Relaxed structures from a DFT study of these cases:
- a single Cu adatom on bare AlN(10-10)
- a 2-atom Cu cluster on bare AlN(10-10)
- a 3-atom Cu cluster on bare AlN(10-10)
- a 4-atom Cu cluster on bare AlN(10-10)
- a 5-atom Cu cluster on bare AlN(10-10)
- a 6-atom Cu cluster on bare AlN(10-10)

They can include metastable forms and reference structures, such as a clean host or a free molecule. Learned potentials proposed many of the starting structures, and made any amorphous part.

A slab (Al48Cu6N48), relaxed in PBEsol with the first 48 atoms held:
102
Lattice="10.556 0 0 -4.6852 8.7729 0 0 0 27.4" pbc="T T F"
N 8.3 0.931 2
N 0.482 2.393 2
N 3.22 3.856 2
N 5.958 5.318 2
N -1.861 6.78 2
N 0.877 8.242 2
Al 1.306 0.851 2.201
Al 4.044 2.313 2.201
Al 6.782 3.775 2.201
Al -1.037 5.237 2.201
Al 1.701 6.699 2.201
Al 4.439 8.161 2.201
Al 6.656 0.716 2.763
N 3.024 0.928 2.84
Al -1.162 2.178 2.763
N 5.762 2.39 2.84
Al 1.576 3.64 2.763
N -2.057 3.853 2.84
Al 4.313 5.102 2.763
N 0.681 5.315 2.84
Al -3.505 6.564 2.763
N 3.419 6.777 2.84
Al -0.767 8.026 2.763
N -4.399 8.239 2.84
N 6.92 0.221 4.64
N -0.898 1.683 4.64
N 1.84 3.146 4.64
N 4.577 4.608 4.64
N -3.241 6.07 4.64
N -0.503 7.532 4.64
Al -0.01 0.019 4.68
Al 2.728 1.482 4.68
Al 5.466 2.944 4.68
Al -2.352 4.406 4.68
Al 0.386 5.868 4.68
Al 3.124 7.33 4.68
Al 5.277 0.003 5.512
N 1.644 0.218 5.535
Al 8.015 1.465 5.512
N 4.381 1.681 5.535
Al 0.197 2.927 5.512
N 7.119 3.143 5.535
Al 2.935 4.389 5.512
N -0.699 4.605 5.535
Al 5.672 5.852 5.512
N 2.039 6.067 5.535
Al -2.146 7.314 5.512
N 4.776 7.529 5.535
N 8.283 0.947 7.322
Al 4.105 2.198 7.342
N 0.446 2.401 7.335
N 3.208 3.878 7.328
Al -0.981 5.123 7.35
N 5.971 5.352 7.335
Al 1.756 6.596 7.341
N -1.864 6.803 7.322
Al 4.503 8.051 7.35
N 0.865 8.265 7.31
Al 1.353 0.726 7.353
Al 6.859 3.667 7.353
Al 6.63 0.752 8.202
N 3.002 0.961 8.21
Al 9.345 2.185 8.241
N 5.746 2.427 8.21
Al 1.547 3.655 8.171
Al 4.316 5.134 8.171
N 0.675 5.331 8.233
Al -3.484 6.608 8.241
N 3.408 6.791 8.233
Al -0.783 8.068 8.202
N -2.059 3.884 8.261
N 6.132 8.258 8.261
N 6.901 0.205 9.981
N 1.832 3.109 10.009
N 4.612 4.594 10.009
Al 0.378 5.857 10.048
Al 3.136 7.33 10.048
N -0.479 7.539 9.981
Al 2.714 1.41 10.055
N 9.619 1.632 10.075
Al 5.534 2.916 10.055
Al 8.206 4.354 10.133
N -3.177 6.073 10.075
Al -4.653 8.762 10.133
Al 2.914 4.428 10.645
Al 0.135 2.964 10.696
Al 5.676 5.923 10.696
N 4.353 1.733 10.827
Al 5.25 0.054 10.866
N 1.661 0.206 10.914
N 7.12 3.122 10.913
N 2.073 6.002 10.883
N 4.794 7.47 10.95
Al 7.91 1.481 10.99
N -0.66 4.557 10.95
Al -2.1 7.41 10.991
Cu -0.845 5.84 12.402
Cu 1.562 6.96 12.432
Cu 3.833 8.338 12.402
Cu 4.494 1.471 12.704
Cu 6.506 0.414 13.217
Cu -0.432 7.983 13.217

A slab (Al48Cu6N48), relaxed in rev-vdW-DF2 with the first 48 atoms held:
102
Lattice="10.556 0 0 -4.6852 8.7729 0 0 0 27.4" pbc="T T F"
N 8.3 0.931 2
N 0.482 2.393 2
N 3.22 3.856 2
N 5.958 5.318 2
N -1.861 6.78 2
N 0.877 8.242 2
Al 1.306 0.851 2.201
Al 4.044 2.313 2.201
Al 6.782 3.775 2.201
Al -1.037 5.237 2.201
Al 1.701 6.699 2.201
Al 4.439 8.161 2.201
Al 6.656 0.716 2.763
N 3.024 0.928 2.84
Al -1.162 2.178 2.763
N 5.762 2.39 2.84
Al 1.576 3.64 2.763
N -2.057 3.853 2.84
Al 4.313 5.102 2.763
N 0.681 5.315 2.84
Al -3.505 6.564 2.763
N 3.419 6.777 2.84
Al -0.767 8.026 2.763
N -4.399 8.239 2.84
N 6.92 0.221 4.64
N -0.898 1.683 4.64
N 1.84 3.146 4.64
N 4.577 4.608 4.64
N -3.241 6.07 4.64
N -0.503 7.532 4.64
Al -0.01 0.019 4.68
Al 2.728 1.482 4.68
Al 5.466 2.944 4.68
Al -2.352 4.406 4.68
Al 0.386 5.868 4.68
Al 3.124 7.33 4.68
Al 5.277 0.003 5.512
N 1.644 0.218 5.535
Al 8.015 1.465 5.512
N 4.381 1.681 5.535
Al 0.197 2.927 5.512
N 7.119 3.143 5.535
Al 2.935 4.389 5.512
N -0.699 4.605 5.535
Al 5.672 5.852 5.512
N 2.039 6.067 5.535
Al -2.146 7.314 5.512
N 4.776 7.529 5.535
N 8.283 0.947 7.329
Al 4.106 2.196 7.348
N 0.449 2.403 7.34
N 3.208 3.878 7.333
N 5.968 5.35 7.34
Al 1.756 6.596 7.347
N -1.864 6.803 7.329
N 0.864 8.266 7.32
Al 1.356 0.726 7.358
Al 6.857 3.664 7.358
Al -0.981 5.123 7.355
Al 4.503 8.051 7.355
Al 6.632 0.75 8.219
N 3.004 0.961 8.226
Al 9.349 2.187 8.247
N 5.746 2.425 8.226
Al 1.549 3.656 8.184
Al 4.314 5.133 8.184
N 0.674 5.333 8.246
Al -3.487 6.606 8.247
N 3.408 6.793 8.246
Al -0.782 8.066 8.219
N -2.06 3.882 8.268
N 6.134 8.258 8.268
N 6.904 0.206 10.009
N 1.835 3.113 10.029
N 4.607 4.594 10.029
N -0.482 7.537 10.009
Al 2.717 1.413 10.076
N 9.623 1.634 10.085
Al 5.529 2.915 10.076
Al 8.207 4.354 10.142
Al 0.377 5.856 10.066
N -3.18 6.071 10.085
Al 3.138 7.331 10.067
Al -4.653 8.761 10.142
Al 0.14 2.958 10.731
Al 2.912 4.433 10.683
Al 5.678 5.916 10.731
Al 5.251 0.053 10.893
N 1.658 0.207 10.929
N 4.358 1.724 10.855
N 7.121 3.124 10.929
N 2.068 6.011 10.907
Al 7.92 1.487 11.012
N -0.659 4.555 10.96
Al -2.111 7.405 11.012
N 4.796 7.468 10.96
Cu -0.906 5.807 12.47
Cu 1.568 6.949 12.501
Cu 3.893 8.37 12.47
Cu 4.485 1.487 12.767
Cu 6.529 0.432 13.287
Cu -0.461 7.974 13.287

A slab (Al48Cu6N48), relaxed in PBEsol with the first 48 atoms held:
102
Lattice="10.556 0 0 -4.6852 8.7729 0 0 0 27.4" pbc="T T F"
N 8.3 0.931 2
N 0.482 2.393 2
N 3.22 3.856 2
N 5.958 5.318 2
N -1.861 6.78 2
N 0.877 8.242 2
Al 1.306 0.851 2.201
Al 4.044 2.313 2.201
Al 6.782 3.775 2.201
Al -1.037 5.237 2.201
Al 1.701 6.699 2.201
Al 4.439 8.161 2.201
Al 6.656 0.716 2.763
N 3.024 0.928 2.84
Al -1.162 2.178 2.763
N 5.762 2.39 2.84
Al 1.576 3.64 2.763
N -2.057 3.853 2.84
Al 4.313 5.102 2.763
N 0.681 5.315 2.84
Al -3.505 6.564 2.763
N 3.419 6.777 2.84
Al -0.767 8.026 2.763
N -4.399 8.239 2.84
N 6.92 0.221 4.64
N -0.898 1.683 4.64
N 1.84 3.146 4.64
N 4.577 4.608 4.64
N -3.241 6.07 4.64
N -0.503 7.532 4.64
Al -0.01 0.019 4.68
Al 2.728 1.482 4.68
Al 5.466 2.944 4.68
Al -2.352 4.406 4.68
Al 0.386 5.868 4.68
Al 3.124 7.33 4.68
Al 5.277 0.003 5.512
N 1.644 0.218 5.535
Al 8.015 1.465 5.512
N 4.381 1.681 5.535
Al 0.197 2.927 5.512
N 7.119 3.143 5.535
Al 2.935 4.389 5.512
N -0.699 4.605 5.535
Al 5.672 5.852 5.512
N 2.039 6.067 5.535
Al -2.146 7.314 5.512
N 4.776 7.529 5.535
Al 1.365 0.744 7.348
N 8.301 0.961 7.334
Al 4.1 2.204 7.348
N 0.475 2.417 7.314
N 3.204 3.874 7.315
Al -0.98 5.119 7.342
N 5.932 5.334 7.334
Al 1.768 6.587 7.342
N -1.878 6.797 7.329
N 0.872 8.267 7.329
Al 6.837 3.657 7.354
Al 4.506 8.05 7.354
Al 6.65 0.754 8.193
N 3.014 0.946 8.243
Al -1.152 2.219 8.22
N 5.737 2.41 8.248
Al 1.557 3.674 8.207
N -2.071 3.879 8.229
Al 4.273 5.117 8.22
N 0.664 5.347 8.209
Al 7.023 6.591 8.193
N 3.404 6.804 8.23
Al -0.782 8.054 8.177
N -4.402 8.271 8.248
N 6.954 0.202 10.035
N -0.862 1.686 10.04
N 1.837 3.15 9.973
N 4.556 4.579 10.04
Al 0.414 5.815 10.04
N 7.312 6.031 10.035
N -0.486 7.5 10.012
Al 2.728 1.482 10.068
Al 5.488 2.929 10.113
Al 8.201 4.347 10.082
Al 3.174 7.299 10.082
Al 5.861 8.766 10.113
Al 5.255 0.059 10.693
Al 7.988 1.585 10.696
Al 5.588 5.941 10.696
Al -2.18 7.363 10.694
N 1.677 0.161 10.934
N 4.41 1.621 10.935
N 7.125 3.12 10.901
N -0.712 4.606 10.862
N 2.045 6.078 10.862
N 4.792 7.512 10.901
Al 0.225 2.962 10.978
Al 2.89 4.386 10.978
Cu 1.325 1.371 12.415
Cu 3.599 2.587 12.415
Cu -0.405 4.706 12.735
Cu 1.793 5.876 12.735
Cu 1.629 3.536 13.24
Cu 0.743 5.198 14.686

A slab (Al48Cu6N48), relaxed in rev-vdW-DF2 with the first 48 atoms held:
102
Lattice="10.556 0 0 -4.6852 8.7729 0 0 0 27.4" pbc="T T F"
N 8.3 0.931 2
N 0.482 2.393 2
N 3.22 3.856 2
N 5.958 5.318 2
N -1.861 6.78 2
N 0.877 8.242 2
Al 1.306 0.851 2.201
Al 4.044 2.313 2.201
Al 6.782 3.775 2.201
Al -1.037 5.237 2.201
Al 1.701 6.699 2.201
Al 4.439 8.161 2.201
Al 6.656 0.716 2.763
N 3.024 0.928 2.84
Al -1.162 2.178 2.763
N 5.762 2.39 2.84
Al 1.576 3.64 2.763
N -2.057 3.853 2.84
Al 4.313 5.102 2.763
N 0.681 5.315 2.84
Al -3.505 6.564 2.763
N 3.419 6.777 2.84
Al -0.767 8.026 2.763
N -4.399 8.239 2.84
N 6.92 0.221 4.64
N -0.898 1.683 4.64
N 1.84 3.146 4.64
N 4.577 4.608 4.64
N -3.241 6.07 4.64
N -0.503 7.532 4.64
Al -0.01 0.019 4.68
Al 2.728 1.482 4.68
Al 5.466 2.944 4.68
Al -2.352 4.406 4.68
Al 0.386 5.868 4.68
Al 3.124 7.33 4.68
Al 5.277 0.003 5.512
N 1.644 0.218 5.535
Al 8.015 1.465 5.512
N 4.381 1.681 5.535
Al 0.197 2.927 5.512
N 7.119 3.143 5.535
Al 2.935 4.389 5.512
N -0.699 4.605 5.535
Al 5.672 5.852 5.512
N 2.039 6.067 5.535
Al -2.146 7.314 5.512
N 4.776 7.529 5.535
N 8.299 0.96 7.34
N 0.475 2.417 7.323
N 3.204 3.874 7.323
Al -0.979 5.118 7.348
N 5.934 5.335 7.34
Al 1.768 6.585 7.348
N -1.877 6.798 7.334
N 0.871 8.266 7.334
Al 1.363 0.743 7.354
Al 4.101 2.205 7.354
Al 6.839 3.658 7.359
Al 4.504 8.048 7.359
Al 6.649 0.753 8.205
Al -1.154 2.218 8.233
Al 1.559 3.672 8.225
N -2.071 3.881 8.243
Al 4.275 5.118 8.233
N 0.665 5.346 8.223
Al 7.024 6.591 8.205
N 3.403 6.804 8.243
Al -0.783 8.056 8.19
N 3.013 0.949 8.251
N 5.739 2.413 8.258
N -4.405 8.27 8.258
N 1.84 3.145 9.999
N -0.485 7.498 10.029
N 6.953 0.2 10.052
Al 2.729 1.479 10.085
N -0.863 1.681 10.057
Al 5.49 2.926 10.127
Al 8.206 4.348 10.101
N 4.56 4.577 10.057
Al 0.415 5.814 10.054
N 7.315 6.031 10.052
Al 3.171 7.296 10.101
Al 5.862 8.763 10.127
Al 5.257 0.054 10.728
Al 7.99 1.576 10.733
Al 5.594 5.934 10.734
Al -2.176 7.359 10.728
N 1.679 0.162 10.948
N 4.408 1.62 10.948
N 7.128 3.117 10.917
N -0.705 4.604 10.884
N 2.043 6.071 10.884
N 4.793 7.507 10.918
Al 0.223 2.96 11.006
Al 2.893 4.385 11.005
Cu 1.297 1.354 12.481
Cu 3.628 2.601 12.481
Cu -0.444 4.727 12.788
Cu 1.797 5.921 12.789
Cu 1.622 3.55 13.294
Cu 0.719 5.243 14.761
